Relaxed surfaces of Y2RhGaW2O12 (P21)

Miller indices refer to the conventional cell with roughly a = 5.2 Å, b = 7.4 Å, c = 10.9 Å, beta = 90.2°. A slab's termination, or an adsorbate's site, needn't be the most stable one. Unless it was free, the lattice is the bulk crystal's, which may come from another functional.

A (103) slab with H2O added as an adsorbate (Ga6H2O73Rh6W12Y12), relaxed in r2SCAN with the first 34 atoms held:
111
Lattice="7.34 0 0 0 19.104 0 0 0 24.145" pbc="T T F"
O 0.756 2.525 6.407
O 6.565 10.664 6.421
O 1.941 17.25 6.934
O 3.805 5.334 6.965
O 7.025 5.4 6.954
O 5.299 7.586 7.212
O 4.128 18.764 7.156
O 7.121 18.972 7.169
Y 1.64 4.434 7.293
O 1.811 6.754 7.442
O 0.226 15.003 7.425
O 3.48 15.153 7.352
Rh 0.045 16.98 7.459
O 5.561 2.121 7.583
W 0.127 1.497 7.748
Ga 7.207 7.11 7.654
O 1.68 11.185 7.718
Y 1.811 13.551 7.718
W 3.576 17.082 7.652
W 3.684 7.034 7.836
O 5.457 16.59 7.757
W 7.151 10.602 8.028
Ga 3.907 1.296 8.072
O 1.964 1.032 8.226
Y 5.518 4.316 8.199
Y 5.541 14.418 8.234
O 0.329 8.822 8.357
Rh 3.574 10.704 8.36
O 6.948 12.575 8.367
O 3.17 8.726 8.489
O 3.928 12.708 8.464
O 3.391 3.288 8.789
O 0.324 3.432 8.765
O 5.461 10.295 8.884
O 4.085 6.219 9.375
O 6.779 6.336 9.421
O 0.514 17.296 9.355
O 3.208 17.321 9.391
O 7.111 1.088 9.709
O 4.042 1.007 9.921
O 1.84 13.283 9.882
O 0.272 10.811 10.236
O 4.137 14.719 10.174
O 6.841 14.775 10.238
Y 1.88 0.042 10.29
O 5.478 3.403 10.344
O 3.312 10.971 10.275
Rh 7.309 12.797 10.336
Ga 0.067 2.873 10.548
Y 1.822 9.169 10.471
W 3.619 12.989 10.503
W 3.654 2.948 10.688
O 1.711 6.893 10.811
O 5.563 17.054 10.763
O 1.893 2.263 10.881
O 5.389 12.424 10.851
W 7.323 16.365 10.957
Ga 3.738 16.444 11.098
W 7.268 6.321 11.156
Y 5.501 10.141 11.172
Rh 3.635 6.516 11.314
O 1.807 15.917 11.3
Y 5.553 0.17 11.355
O 3.174 4.542 11.399
O 6.998 8.357 11.359
O 3.932 8.507 11.414
O 0.461 4.592 11.476
O 0.371 18.307 11.726
O 5.508 6.057 11.784
O 3.442 18.226 11.938
O 3.108 12.989 12.231
O 4.186 2.01 12.283
O 6.875 1.993 12.255
O 0.416 13.107 12.271
O 1.808 9.04 12.801
O 7.055 16.014 12.847
O 3.991 15.881 12.879
O 6.845 10.599 13.145
O 0.258 6.615 13.194
O 3.285 6.742 13.275
Rh 7.253 8.622 13.271
O 3.996 10.509 13.284
Y 1.87 4.9 13.402
Y 1.843 15.006 13.446
O 5.637 18.278 13.424
W 3.507 8.718 13.589
Ga 0.24 18.04 13.58
O 5.365 8.183 13.828
W 0.014 12.288 13.811
O 1.783 2.72 13.867
W 3.798 17.816 13.896
W 7.242 2.24 13.994
Y 5.479 5.768 14.019
Ga 3.533 12.216 13.989
O 1.885 17.197 14.064
Rh 3.708 2.33 14.173
O 3.883 4.298 14.216
O 5.484 12.562 14.212
O 7.16 4.158 14.318
Y 5.312 14.886 14.348
O 1.627 11.729 14.44
O 3.449 0.338 14.474
O 0.456 0.56 14.509
O 5.603 2.068 14.705
O 3.353 13.921 14.693
O 0.137 13.987 14.684
O 4.422 16.785 15.238
O 3.061 8.559 15.262
H 4.172 7.419 16.013
O 4.77 6.64 16.144
H 4.324 6.065 16.773

A (103) slab with H2O added as an adsorbate (Ga6H2O73Rh6W12Y12), relaxed in r2SCAN with the first 34 atoms held:
111
Lattice="7.34 0 0 0 19.104 0 0 0 24.145" pbc="T T F"
O 0.756 2.525 6.407
O 6.565 10.664 6.421
O 1.941 17.25 6.934
O 3.805 5.334 6.965
O 7.025 5.4 6.954
O 5.299 7.586 7.212
O 4.128 18.764 7.156
O 7.121 18.972 7.169
Y 1.64 4.434 7.293
O 1.811 6.754 7.442
O 0.226 15.003 7.425
O 3.48 15.153 7.352
Rh 0.045 16.98 7.459
O 5.561 2.121 7.583
W 0.127 1.497 7.748
Ga 7.207 7.11 7.654
O 1.68 11.185 7.718
Y 1.811 13.551 7.718
W 3.576 17.082 7.652
W 3.684 7.034 7.836
O 5.457 16.59 7.757
W 7.151 10.602 8.028
Ga 3.907 1.296 8.072
O 1.964 1.032 8.226
Y 5.518 4.316 8.199
Y 5.541 14.418 8.234
O 0.329 8.822 8.357
Rh 3.574 10.704 8.36
O 6.948 12.575 8.367
O 3.17 8.726 8.489
O 3.928 12.708 8.464
O 3.391 3.288 8.789
O 0.324 3.432 8.765
O 5.461 10.295 8.884
O 4.092 6.214 9.37
O 6.789 6.33 9.413
O 0.512 17.289 9.353
O 3.205 17.319 9.39
O 7.112 1.085 9.708
O 4.039 1.004 9.922
O 1.839 13.28 9.884
O 0.271 10.811 10.235
O 4.134 14.715 10.178
O 6.838 14.773 10.247
Y 1.882 0.047 10.289
O 5.479 3.396 10.348
O 3.314 10.965 10.276
Rh 7.306 12.797 10.336
Ga 0.071 2.872 10.548
Y 1.814 9.174 10.458
W 3.617 12.986 10.505
W 3.65 2.959 10.697
O 1.722 6.897 10.78
O 5.559 17.051 10.762
O 1.894 2.259 10.883
O 5.388 12.422 10.853
W 7.321 16.369 10.953
W 7.303 6.306 11.143
Ga 3.733 16.444 11.097
Y 5.507 10.139 11.168
Y 5.548 0.173 11.349
Rh 3.638 6.509 11.302
O 1.804 15.91 11.299
O 3.175 4.544 11.405
O 6.982 8.348 11.359
O 0.476 4.59 11.485
O 3.936 8.507 11.451
O 5.511 6.025 11.749
O 0.368 18.301 11.719
O 3.434 18.224 11.937
O 3.109 12.97 12.234
O 4.181 2.019 12.295
O 6.881 1.981 12.25
O 0.414 13.1 12.273
O 1.783 9.032 12.761
O 3.988 15.878 12.877
O 7.057 16.026 12.858
O 0.245 6.624 13.159
O 3.286 6.733 13.249
O 6.829 10.597 13.154
Rh 7.233 8.617 13.275
O 3.984 10.487 13.342
Y 1.84 15.003 13.441
O 5.626 18.28 13.416
Y 1.849 4.944 13.572
W 3.48 8.704 13.586
Ga 0.232 18.015 13.571
W 0.005 12.286 13.812
O 1.775 2.742 13.932
Y 5.48 5.75 13.91
O 5.343 8.14 13.923
W 3.792 17.818 13.894
W 7.237 2.222 13.989
Ga 3.524 12.219 14.001
O 1.887 17.188 14.062
Rh 3.711 2.328 14.192
O 5.472 12.566 14.206
O 7.095 4.139 14.28
O 3.918 4.299 14.251
Y 5.306 14.888 14.347
O 1.617 11.73 14.446
O 3.437 0.337 14.476
O 0.463 0.541 14.485
O 5.606 2.022 14.711
O 3.345 13.925 14.7
O 0.128 13.984 14.684
O 2.847 8.498 15.194
O 4.423 16.79 15.237
H 2.123 7.057 15.629
O 1.72 6.148 15.684
H 2.037 5.757 16.503

A (103) slab with H2O added as an adsorbate (Ga6H2O73Rh6W12Y12), relaxed in r2SCAN with the first 34 atoms held:
111
Lattice="7.34 0 0 0 19.104 0 0 0 24.145" pbc="T T F"
O 0.756 2.525 6.407
O 6.565 10.664 6.421
O 1.941 17.25 6.934
O 3.805 5.334 6.965
O 7.025 5.4 6.954
O 5.299 7.586 7.212
O 4.128 18.764 7.156
O 7.121 18.972 7.169
Y 1.64 4.434 7.293
O 1.811 6.754 7.442
O 0.226 15.003 7.425
O 3.48 15.153 7.352
Rh 0.045 16.98 7.459
O 5.561 2.121 7.583
W 0.127 1.497 7.748
Ga 7.207 7.11 7.654
O 1.68 11.185 7.718
Y 1.811 13.551 7.718
W 3.576 17.082 7.652
W 3.684 7.034 7.836
O 5.457 16.59 7.757
W 7.151 10.602 8.028
Ga 3.907 1.296 8.072
O 1.964 1.032 8.226
Y 5.518 4.316 8.199
Y 5.541 14.418 8.234
O 0.329 8.822 8.357
Rh 3.574 10.704 8.36
O 6.948 12.575 8.367
O 3.17 8.726 8.489
O 3.928 12.708 8.464
O 3.391 3.288 8.789
O 0.324 3.432 8.765
O 5.461 10.295 8.884
O 4.089 6.219 9.375
O 6.785 6.333 9.415
O 0.511 17.292 9.355
O 3.207 17.322 9.392
O 7.11 1.086 9.715
O 4.038 0.999 9.918
O 1.839 13.286 9.883
O 0.27 10.812 10.238
O 4.137 14.72 10.177
Y 1.881 0.055 10.29
O 5.486 3.406 10.34
O 3.312 10.974 10.274
Rh 7.307 12.797 10.336
O 6.842 14.778 10.254
Ga 0.072 2.874 10.545
Y 1.826 9.177 10.467
W 3.619 12.989 10.504
W 3.665 2.948 10.71
O 1.72 6.892 10.79
O 5.561 17.06 10.772
O 1.89 2.263 10.89
O 5.388 12.424 10.854
W 7.323 16.374 10.954
W 7.295 6.321 11.141
Ga 3.736 16.448 11.096
Y 5.496 10.133 11.176
Rh 3.638 6.522 11.306
O 1.807 15.92 11.305
Y 5.544 0.186 11.354
O 3.175 4.545 11.41
O 6.986 8.341 11.372
O 3.941 8.509 11.411
O 0.468 4.591 11.476
O 0.369 18.312 11.726
O 5.511 6.036 11.755
O 3.44 18.231 11.955
O 3.109 12.977 12.232
O 6.866 1.993 12.277
O 4.187 2.052 12.278
O 0.416 13.095 12.273
O 1.792 9.014 12.764
O 3.995 15.883 12.878
O 7.063 16.034 12.866
O 0.263 6.599 13.182
O 6.845 10.581 13.158
O 3.279 6.734 13.278
Rh 7.246 8.602 13.286
O 4.001 10.488 13.292
Y 1.89 4.88 13.415
Y 1.846 14.994 13.445
O 5.63 18.289 13.429
W 3.483 8.707 13.617
Ga 0.245 18.012 13.572
W 0.018 12.271 13.81
O 1.788 2.696 13.905
Y 5.476 5.758 13.912
O 5.352 8.124 13.928
W 3.81 17.802 13.9
W 7.255 2.231 14.007
Ga 3.537 12.198 13.99
O 1.898 17.186 14.074
O 3.91 4.305 14.216
O 5.486 12.551 14.206
Rh 3.724 2.311 14.257
O 7.152 4.15 14.29
Y 5.321 14.864 14.335
O 1.632 11.721 14.438
O 3.451 0.31 14.544
O 0.461 0.537 14.508
O 3.359 13.909 14.687
O 0.139 13.974 14.684
O 5.644 2.054 14.818
O 2.898 8.644 15.226
O 4.439 16.766 15.236
O 3.385 2.35 16.314
H 3.081 1.432 16.414
H 4.317 2.331 16.589

A (103) slab with H2O added as an adsorbate (Ga6H2O73Rh6W12Y12), relaxed in r2SCAN with the first 34 atoms held:
111
Lattice="7.34 0 0 0 19.104 0 0 0 24.145" pbc="T T F"
O 0.756 2.525 6.407
O 6.565 10.664 6.421
O 1.941 17.25 6.934
O 3.805 5.334 6.965
O 7.025 5.4 6.954
O 5.299 7.586 7.212
O 4.128 18.764 7.156
O 7.121 18.972 7.169
Y 1.64 4.434 7.293
O 1.811 6.754 7.442
O 0.226 15.003 7.425
O 3.48 15.153 7.352
Rh 0.045 16.98 7.459
O 5.561 2.121 7.583
W 0.127 1.497 7.748
Ga 7.207 7.11 7.654
O 1.68 11.185 7.718
Y 1.811 13.551 7.718
W 3.576 17.082 7.652
W 3.684 7.034 7.836
O 5.457 16.59 7.757
W 7.151 10.602 8.028
Ga 3.907 1.296 8.072
O 1.964 1.032 8.226
Y 5.518 4.316 8.199
Y 5.541 14.418 8.234
O 0.329 8.822 8.357
Rh 3.574 10.704 8.36
O 6.948 12.575 8.367
O 3.17 8.726 8.489
O 3.928 12.708 8.464
O 3.391 3.288 8.789
O 0.324 3.432 8.765
O 5.461 10.295 8.884
O 4.083 6.22 9.377
O 6.771 6.314 9.406
O 0.515 17.293 9.353
O 3.207 17.321 9.391
O 7.113 1.093 9.71
O 4.04 1.008 9.923
O 1.841 13.283 9.882
O 0.27 10.813 10.241
O 4.138 14.714 10.177
O 6.843 14.775 10.245
Y 1.88 0.049 10.29
O 5.477 3.399 10.345
O 3.312 10.968 10.274
Rh 7.308 12.797 10.335
Y 1.809 9.174 10.474
W 3.621 12.983 10.503
Ga 0.073 2.892 10.552
W 3.656 2.951 10.689
O 1.717 6.897 10.794
O 5.564 17.054 10.763
O 1.894 2.266 10.885
O 5.39 12.418 10.854
W 7.324 16.368 10.954
W 7.273 6.362 11.135
Ga 3.738 16.445 11.096
Y 5.518 10.124 11.175
Rh 3.632 6.517 11.313
O 6.964 8.333 11.345
O 1.808 15.915 11.3
Y 5.556 0.176 11.351
O 3.172 4.545 11.393
O 3.93 8.508 11.432
O 0.458 4.615 11.469
O 0.372 18.306 11.723
O 5.502 6.026 11.774
O 3.441 18.228 11.938
O 3.108 12.976 12.231
O 4.186 2.019 12.289
O 6.88 1.994 12.255
O 0.421 13.098 12.268
O 1.799 9.015 12.773
O 3.993 15.881 12.877
O 7.061 16.025 12.856
O 0.26 6.595 13.195
O 6.851 10.585 13.191
O 3.27 6.739 13.282
Rh 7.265 8.597 13.326
O 4.007 10.496 13.282
Y 1.858 4.896 13.395
Y 1.849 15.007 13.444
O 5.634 18.284 13.417
W 3.511 8.711 13.591
Ga 0.24 18.024 13.574
W 0.017 12.286 13.809
O 1.785 2.723 13.885
Y 5.493 5.755 13.932
O 5.33 8.135 13.892
W 3.799 17.823 13.894
W 7.245 2.23 13.995
Ga 3.536 12.211 13.984
O 1.891 17.195 14.063
Rh 3.713 2.337 14.182
O 3.896 4.312 14.212
O 5.486 12.561 14.211
O 7.147 4.153 14.303
Y 5.313 14.888 14.345
O 3.449 0.343 14.478
O 0.458 0.548 14.498
O 1.627 11.724 14.457
O 5.607 2.059 14.707
O 3.357 13.916 14.69
O 0.139 13.985 14.685
O 2.9 8.673 15.225
O 4.427 16.789 15.234
O 0.35 8.698 15.361
H 1.357 8.756 15.431
H 7.339 9.515 15.732

A (103) slab with NH3 added as an adsorbate (Ga6H3NO72Rh6W12Y12), relaxed in r2SCAN with the first 34 atoms held:
112
Lattice="7.34 0 0 0 19.104 0 0 0 24.145" pbc="T T F"
O 0.756 2.525 6.407
O 6.565 10.664 6.421
O 1.941 17.25 6.934
O 3.805 5.334 6.965
O 7.025 5.4 6.954
O 5.299 7.586 7.212
O 4.128 18.764 7.156
O 7.121 18.972 7.169
Y 1.64 4.434 7.293
O 1.811 6.754 7.442
O 0.226 15.003 7.425
O 3.48 15.153 7.352
Rh 0.045 16.98 7.459
O 5.561 2.121 7.583
W 0.127 1.497 7.748
Ga 7.207 7.11 7.654
O 1.68 11.185 7.718
Y 1.811 13.551 7.718
W 3.576 17.082 7.652
W 3.684 7.034 7.836
O 5.457 16.59 7.757
W 7.151 10.602 8.028
Ga 3.907 1.296 8.072
O 1.964 1.032 8.226
Y 5.518 4.316 8.199
Y 5.541 14.418 8.234
O 0.329 8.822 8.357
Rh 3.574 10.704 8.36
O 6.948 12.575 8.367
O 3.17 8.726 8.489
O 3.928 12.708 8.464
O 3.391 3.288 8.789
O 0.324 3.432 8.765
O 5.461 10.295 8.884
O 4.086 6.215 9.376
O 6.779 6.331 9.411
O 0.519 17.302 9.35
O 3.209 17.326 9.39
O 7.111 1.088 9.709
O 4.042 1.011 9.925
O 1.843 13.28 9.883
O 0.272 10.808 10.236
O 4.137 14.715 10.188
O 6.848 14.772 10.244
Y 1.883 0.038 10.288
O 5.479 3.4 10.347
O 3.315 10.97 10.278
Rh 7.31 12.796 10.335
Ga 0.069 2.868 10.545
Y 1.82 9.185 10.452
W 3.612 12.987 10.551
W 3.656 2.945 10.69
O 1.717 6.892 10.793
O 5.568 17.055 10.754
O 1.894 2.262 10.886
O 5.393 12.425 10.87
W 7.33 16.366 10.946
W 7.289 6.326 11.137
Ga 3.744 16.438 11.086
Y 5.494 10.151 11.167
Rh 3.634 6.514 11.31
O 1.81 15.919 11.289
Y 5.555 0.162 11.354
O 3.17 4.539 11.399
O 6.975 8.338 11.362
O 3.937 8.503 11.424
O 0.465 4.595 11.47
O 0.375 18.309 11.719
O 5.507 6.026 11.757
O 3.445 18.226 11.935
O 4.186 2.025 12.295
O 6.876 1.992 12.258
O 3.116 12.982 12.26
O 0.431 13.103 12.266
O 1.782 9.019 12.759
O 7.067 16.032 12.848
O 3.995 15.883 12.869
O 6.824 10.592 13.131
O 0.254 6.606 13.181
O 3.274 6.734 13.282
Rh 7.231 8.611 13.274
O 3.996 10.485 13.293
Y 1.867 4.888 13.406
Y 1.862 14.966 13.421
O 5.634 18.278 13.415
W 3.478 8.717 13.584
Ga 0.24 18.004 13.567
W 0 12.283 13.803
O 1.786 2.718 13.898
Y 5.478 5.75 13.913
O 5.349 8.121 13.924
W 3.794 17.81 13.892
W 7.245 2.222 13.996
O 1.897 17.182 14.059
Rh 3.715 2.327 14.191
O 3.89 4.306 14.228
O 7.149 4.155 14.294
Ga 3.566 12.123 14.275
O 5.511 12.552 14.279
Y 5.314 14.885 14.309
O 3.451 0.334 14.479
O 0.456 0.539 14.486
O 1.546 11.691 14.513
O 5.613 2.059 14.724
O 3.359 13.928 14.707
O 0.151 13.998 14.661
O 2.917 8.69 15.223
O 4.441 16.779 15.227
H 3.315 10.353 16.14
N 3.668 11.314 16.159
H 4.604 11.32 16.547
H 3.065 11.879 16.745

A (103) slab with NH3 added as an adsorbate (Ga6H3NO72Rh6W12Y12), relaxed in r2SCAN with the first 34 atoms held:
112
Lattice="7.34 0 0 0 19.104 0 0 0 24.145" pbc="T T F"
O 0.756 2.525 6.407
O 6.565 10.664 6.421
O 1.941 17.25 6.934
O 3.805 5.334 6.965
O 7.025 5.4 6.954
O 5.299 7.586 7.212
O 4.128 18.764 7.156
O 7.121 18.972 7.169
Y 1.64 4.434 7.293
O 1.811 6.754 7.442
O 0.226 15.003 7.425
O 3.48 15.153 7.352
Rh 0.045 16.98 7.459
O 5.561 2.121 7.583
W 0.127 1.497 7.748
Ga 7.207 7.11 7.654
O 1.68 11.185 7.718
Y 1.811 13.551 7.718
W 3.576 17.082 7.652
W 3.684 7.034 7.836
O 5.457 16.59 7.757
W 7.151 10.602 8.028
Ga 3.907 1.296 8.072
O 1.964 1.032 8.226
Y 5.518 4.316 8.199
Y 5.541 14.418 8.234
O 0.329 8.822 8.357
Rh 3.574 10.704 8.36
O 6.948 12.575 8.367
O 3.17 8.726 8.489
O 3.928 12.708 8.464
O 3.391 3.288 8.789
O 0.324 3.432 8.765
O 5.461 10.295 8.884
O 4.086 6.221 9.377
O 6.78 6.3 9.404
O 0.512 17.294 9.354
O 3.204 17.321 9.391
O 7.113 1.095 9.712
O 4.037 1.008 9.923
O 1.841 13.283 9.883
O 0.273 10.814 10.243
O 4.137 14.712 10.182
O 6.84 14.776 10.243
Y 1.877 0.053 10.291
O 5.476 3.399 10.347
O 3.313 10.965 10.275
Rh 7.308 12.798 10.334
Y 1.812 9.177 10.492
W 3.621 12.98 10.503
Ga 0.073 2.9 10.555
W 3.654 2.953 10.688
O 1.723 6.902 10.805
O 5.559 17.056 10.764
O 1.891 2.27 10.887
O 5.391 12.415 10.856
W 7.32 16.371 10.951
W 7.275 6.381 11.132
Ga 3.734 16.446 11.094
Y 5.519 10.114 11.17
Rh 3.633 6.521 11.311
O 6.972 8.327 11.326
O 1.803 15.915 11.299
Y 5.553 0.18 11.351
O 3.173 4.547 11.392
O 3.932 8.51 11.44
O 0.455 4.624 11.476
O 0.368 18.307 11.723
O 5.504 6.025 11.757
O 3.435 18.227 11.94
O 3.106 12.957 12.233
O 4.182 2.019 12.29
O 6.876 1.995 12.258
O 0.424 13.108 12.266
O 1.801 9.024 12.817
O 3.986 15.879 12.874
O 7.056 16.026 12.858
O 0.251 6.598 13.22
O 6.839 10.6 13.171
O 3.268 6.732 13.28
Rh 7.25 8.613 13.349
O 4.007 10.485 13.327
Y 1.843 4.894 13.388
Y 1.843 15.01 13.438
O 5.627 18.283 13.419
W 3.504 8.699 13.62
Ga 0.233 18.021 13.574
W 0.006 12.298 13.803
O 1.773 2.719 13.888
Y 5.477 5.731 13.898
O 5.337 8.1 13.909
W 3.793 17.823 13.893
W 7.237 2.225 13.999
Ga 3.53 12.208 13.988
O 1.885 17.193 14.064
Rh 3.7 2.334 14.181
O 3.875 4.306 14.218
O 5.481 12.568 14.22
O 7.139 4.148 14.317
Y 5.305 14.894 14.342
O 3.437 0.341 14.477
O 0.447 0.543 14.506
O 1.601 11.725 14.472
O 5.595 2.056 14.705
O 3.348 13.913 14.689
O 0.132 13.993 14.682
O 4.419 16.787 15.235
O 2.978 8.614 15.272
N 0.269 8.905 15.343
H 1.273 8.745 15.531
H 0.066 9.873 15.573
H 7.035 8.325 15.944

A (103) slab with NH3 added as an adsorbate (Ga6H3NO72Rh6W12Y12), relaxed in r2SCAN with the first 34 atoms held:
112
Lattice="7.34 0 0 0 19.104 0 0 0 24.145" pbc="T T F"
O 0.756 2.525 6.407
O 6.565 10.664 6.421
O 1.941 17.25 6.934
O 3.805 5.334 6.965
O 7.025 5.4 6.954
O 5.299 7.586 7.212
O 4.128 18.764 7.156
O 7.121 18.972 7.169
Y 1.64 4.434 7.293
O 1.811 6.754 7.442
O 0.226 15.003 7.425
O 3.48 15.153 7.352
Rh 0.045 16.98 7.459
O 5.561 2.121 7.583
W 0.127 1.497 7.748
Ga 7.207 7.11 7.654
O 1.68 11.185 7.718
Y 1.811 13.551 7.718
W 3.576 17.082 7.652
W 3.684 7.034 7.836
O 5.457 16.59 7.757
W 7.151 10.602 8.028
Ga 3.907 1.296 8.072
O 1.964 1.032 8.226
Y 5.518 4.316 8.199
Y 5.541 14.418 8.234
O 0.329 8.822 8.357
Rh 3.574 10.704 8.36
O 6.948 12.575 8.367
O 3.17 8.726 8.489
O 3.928 12.708 8.464
O 3.391 3.288 8.789
O 0.324 3.432 8.765
O 5.461 10.295 8.884
O 4.086 6.221 9.377
O 6.78 6.296 9.402
O 0.51 17.298 9.354
O 3.204 17.322 9.39
O 7.113 1.096 9.711
O 4.037 1.007 9.923
O 1.841 13.284 9.882
O 0.273 10.814 10.239
O 4.136 14.713 10.182
O 6.84 14.777 10.243
Y 1.876 0.053 10.29
O 5.476 3.398 10.347
O 3.312 10.967 10.274
Rh 7.308 12.799 10.335
Y 1.815 9.176 10.489
W 3.621 12.98 10.504
Ga 0.074 2.903 10.556
W 3.654 2.953 10.688
O 1.724 6.9 10.804
O 5.557 17.058 10.763
O 1.892 2.27 10.887
O 5.39 12.418 10.855
W 7.318 16.372 10.952
W 7.273 6.382 11.13
Ga 3.732 16.445 11.094
Y 5.516 10.115 11.168
Rh 3.635 6.522 11.311
O 6.967 8.323 11.318
O 1.802 15.917 11.298
Y 5.554 0.182 11.35
O 3.174 4.547 11.391
O 3.936 8.51 11.435
O 0.456 4.625 11.476
O 0.367 18.31 11.723
O 5.506 6.025 11.763
O 3.435 18.228 11.94
O 3.103 12.956 12.232
O 4.182 2.019 12.289
O 6.876 1.998 12.257
O 0.424 13.113 12.269
O 1.802 9.033 12.802
O 3.984 15.879 12.875
O 7.053 16.029 12.854
O 0.258 6.606 13.22
O 6.836 10.608 13.153
O 3.269 6.735 13.278
Rh 7.256 8.623 13.336
O 3.999 10.49 13.338
Y 1.846 4.898 13.385
Y 1.837 15.014 13.438
O 5.627 18.285 13.418
W 3.499 8.698 13.627
Ga 0.232 18.027 13.575
W 7.334 12.302 13.803
O 1.776 2.723 13.884
Y 5.483 5.746 13.907
O 5.341 8.115 13.916
W 3.792 17.826 13.892
W 7.238 2.232 13.998
Ga 3.517 12.204 13.989
O 1.883 17.198 14.063
Rh 3.703 2.338 14.181
O 3.881 4.31 14.214
O 5.477 12.57 14.214
O 7.142 4.152 14.316
Y 5.298 14.894 14.343
O 3.44 0.344 14.48
O 0.448 0.549 14.504
O 1.58 11.704 14.495
O 5.597 2.062 14.706
O 3.338 13.906 14.689
O 0.129 13.998 14.679
O 4.415 16.788 15.234
O 2.968 8.601 15.267
N 0.28 8.979 15.318
H 0.773 9.873 15.367
H 0.914 8.307 15.741
H 6.742 9.03 15.825

A (103) slab with NH3 added as an adsorbate (Ga6H3NO72Rh6W12Y12), relaxed in r2SCAN with the first 34 atoms held:
112
Lattice="7.34 0 0 0 19.104 0 0 0 24.145" pbc="T T F"
O 0.756 2.525 6.407
O 6.565 10.664 6.421
O 1.941 17.25 6.934
O 3.805 5.334 6.965
O 7.025 5.4 6.954
O 5.299 7.586 7.212
O 4.128 18.764 7.156
O 7.121 18.972 7.169
Y 1.64 4.434 7.293
O 1.811 6.754 7.442
O 0.226 15.003 7.425
O 3.48 15.153 7.352
Rh 0.045 16.98 7.459
O 5.561 2.121 7.583
W 0.127 1.497 7.748
Ga 7.207 7.11 7.654
O 1.68 11.185 7.718
Y 1.811 13.551 7.718
W 3.576 17.082 7.652
W 3.684 7.034 7.836
O 5.457 16.59 7.757
W 7.151 10.602 8.028
Ga 3.907 1.296 8.072
O 1.964 1.032 8.226
Y 5.518 4.316 8.199
Y 5.541 14.418 8.234
O 0.329 8.822 8.357
Rh 3.574 10.704 8.36
O 6.948 12.575 8.367
O 3.17 8.726 8.489
O 3.928 12.708 8.464
O 3.391 3.288 8.789
O 0.324 3.432 8.765
O 5.461 10.295 8.884
O 4.088 6.219 9.375
O 6.784 6.337 9.413
O 0.513 17.291 9.353
O 3.207 17.321 9.392
O 7.11 1.087 9.716
O 4.038 0.998 9.917
O 1.839 13.285 9.883
O 0.271 10.811 10.238
O 4.137 14.719 10.177
Y 1.883 0.059 10.29
O 5.489 3.409 10.34
O 3.312 10.974 10.274
Rh 7.307 12.797 10.336
O 6.843 14.777 10.253
Ga 0.075 2.872 10.543
Y 1.826 9.178 10.465
W 3.619 12.99 10.504
W 3.674 2.94 10.722
O 1.719 6.892 10.791
O 5.562 17.059 10.77
O 1.89 2.266 10.897
O 5.388 12.424 10.853
W 7.324 16.375 10.951
W 7.293 6.323 11.139
Ga 3.735 16.45 11.096
Y 5.496 10.135 11.175
Rh 3.637 6.522 11.304
O 1.807 15.918 11.304
Y 5.545 0.188 11.356
O 3.183 4.542 11.433
O 6.984 8.342 11.373
O 3.94 8.511 11.414
O 0.467 4.594 11.472
O 0.372 18.309 11.723
O 5.51 6.034 11.752
O 3.441 18.231 11.952
O 3.111 12.976 12.232
O 6.873 1.995 12.278
O 4.19 2.054 12.274
O 0.417 13.095 12.272
O 1.79 9.015 12.765
O 3.996 15.882 12.876
O 7.065 16.033 12.866
O 0.26 6.601 13.183
O 6.844 10.583 13.16
O 3.277 6.733 13.274
Rh 7.244 8.603 13.287
O 4 10.487 13.3
Y 1.881 4.884 13.402
Y 1.849 14.996 13.442
O 5.635 18.289 13.425
W 3.479 8.707 13.616
Ga 0.244 18.01 13.569
W 0.018 12.274 13.81
Y 5.462 5.759 13.905
O 5.35 8.12 13.931
W 3.809 17.809 13.9
W 7.243 2.229 14.012
O 1.778 2.722 13.986
Ga 3.538 12.202 13.991
O 1.9 17.188 14.074
O 5.487 12.554 14.207
Rh 3.714 2.323 14.326
O 7.128 4.156 14.279
O 3.872 4.333 14.319
Y 5.321 14.872 14.331
O 1.632 11.723 14.439
O 3.464 0.318 14.527
O 0.467 0.538 14.502
O 3.36 13.912 14.69
O 0.141 13.976 14.684
O 5.645 2.048 14.825
O 2.896 8.634 15.226
O 4.445 16.771 15.236
N 3.352 2.429 16.301
H 2.567 1.83 16.536
H 3.168 3.391 16.569
H 4.189 2.094 16.77
